Relaxed point defects in Cu2CdGeSe4 (Pmn21)

Each is one defect in a periodic cell, named by the atoms that it adds and removes. Nearby atoms may have rearranged, and its site needn't be the most stable one. Unless it was free, the lattice is the bulk crystal's, which may come from another functional.

One Se vacancy (Cd8Cu16Ge8Se31), relaxed in r2SCAN+rVV10:
63
Lattice="8.0628 6.8511 -6.5922 8.0628 -6.8511 -6.5922 -8.0628 -6.8511 -6.5922" pbc="T T T"
Cu 6.071 -8.019 -16.464
Cd 4.085 -4.625 -16.44
Ge 8.063 -4.286 -16.079
Se 4.021 -8.847 -15.544
Se 6.233 -5.808 -15.517
Cd 8.063 -2.574 -13.72
Cu 2.023 -5.68 -13.223
Cu 6 -5.658 -13.154
Cd 0 -9.344 -13.138
Ge 4.041 -9.089 -13.144
Cd 0 -2.319 -13.119
Ge 4.041 -2.23 -13.129
Ge 12.085 -2.23 -13.129
Se 4 -4.532 -12.473
Se 6.061 -1.183 -12.391
Se 10.065 -1.183 -12.391
Se 2.125 -7.912 -12.296
Se 0 -4.826 -12.27
Se 2.17 -1.011 -12.252
Se 13.955 -1.011 -12.252
Se 5.91 -7.896 -12.247
Se 8.063 -4.859 -12.236
Se 0 -11.647 -11.969
Cu -2.461 -7.692 -10.013
Cu 2.461 -7.692 -10.013
Cu 6.093 -1.241 -9.981
Cu 10.033 -1.241 -9.981
Cu 6.047 -8.024 -9.859
Ge 0 -4.614 -9.879
Ge 8.063 -4.641 -9.856
Cu 1.992 -1.168 -9.872
Cd -4.051 -4.485 -9.82
Cd 4.051 -4.485 -9.82
Cd 3.978 2.226 -9.848
Ge 8.063 2.235 -9.837
Se 8.063 -2.35 -9.181
Se 0 -2.32 -9.212
Se 4.042 -1.996 -8.952
Se 6.188 0.999 -9.014
Se 9.938 0.999 -9.014
Se -4.06 -8.989 -8.941
Se 4.06 -8.989 -8.941
Se -1.871 -5.752 -8.895
Se 1.871 -5.752 -8.895
Se 6.19 -5.799 -8.912
Se 1.83 1.043 -8.925
Cd 0 -2.332 -6.555
Ge 4.022 -2.238 -6.552
Cu 2.063 1.193 -6.562
Cu 6.039 1.171 -6.631
Cu -2.034 -5.732 -6.476
Cu 2.034 -5.732 -6.476
Cu -6.11 -5.591 -6.508
Cu 6.11 -5.591 -6.508
Se -4.032 -4.551 -5.913
Se 4.032 -4.551 -5.913
Se 4.063 2.319 -5.881
Se 5.938 -1.061 -5.704
Se 2.153 -1.045 -5.655
Se 0 -4.804 -5.629
Cu 2.016 -1.173 -3.266
Se 0 -2.313 -2.592
Se 1.873 1.052 -2.32
